Computed properties of SrCa3FePtO8 (Amm2)

SrCa3FePtO8 was modelled from Sr4FePtO8 (Cmmm; itself a constructed crystal) by replacing 75% of the Sr by Ca in an ordered pattern.

Structure relaxed by r2SCAN in the program VASP. Relaxed separately: PBEsol (VASP) and the machine-learned potential CHGNet 0.3.0.

Computing times, on virtual CPUs of a shared Intel Xeon server
Method | k-points | One run
r2SCAN (VASP) | 7×7×6 | 4.6 min on 16 CPUs
PBEsol (VASP) | 7×7×6 | 3 min on 12 CPUs
HSE06 (VASP) | 4×4×3 | 52 min on 16 CPUs
CHGNet 0.3.0 | n/a | under 1 s on 1 CPU
One run is the wall time to compute the 14-atom cell from scratch, at fixed geometry with those k-points, plus any analysis of its bands, orbitals and charges, which differs between methods.

A machine-learned potential finds that this structure, once disturbed, distorts and gains at least 35 meV per atom. r2SCAN tends to overstate a metal's moments. r2SCAN often misses the gap of magnetic compounds like this one. The density of states is a broadened average over interpolated bands, and can be 20% or more from the value at the Fermi level itself. The spins were started parallel, and another order may lie lower.

data_SrCa3FePtO8
_symmetry_space_group_name_H-M 'Amm2'
_symmetry_Int_Tables_number 38
_cell_length_a 5.474
_cell_length_b 5.42
_cell_length_c 12.01
_cell_angle_alpha 90
_cell_angle_beta 90
_cell_angle_gamma 90
loop_
_atom_site_label
_atom_site_fract_x
_atom_site_fract_y
_atom_site_fract_z
O1 0 0 0.1606
O2 0 0 0.8372
O3 0.5 0 0.3366
O4 0.5 0 0.6726
O5 0.2397 0.2509 0.4968
Fe1 0 0 0.999
Ca1 0 0 0.357
Ca2 0 0 0.6443
Sr1 0.5 0 0.1448
Ca3 0.5 0 0.8582
Pt1 0.5 0 0.5026

Property | Method and value
Formation energy (eV/atom) | r2SCAN gives −2.315, PBEsol gives −2.154
Spin moment per atom (μB) | r2SCAN gives 0.29, PBEsol gives 0.28
Volume per atom (Å³) | r2SCAN gives 12.73, PBEsol gives 12.47, CHGNet 0.3.0 gives 13.25
Density of states within 0.4 eV of E_F (states/eV per atom) | r2SCAN gives 0.26, PBEsol gives 0.27

It has no band gap in r2SCAN, and the states at the Fermi level are mainly O p and Pt d. PBEsol+DMFT in the program w2dynamics has no result, as its self-consistent loop didn't settle.

At 0 K, CHGNet 0.3.0 finds it unstable, with imaginary vibration at the zone centre (down to 150i cm⁻¹).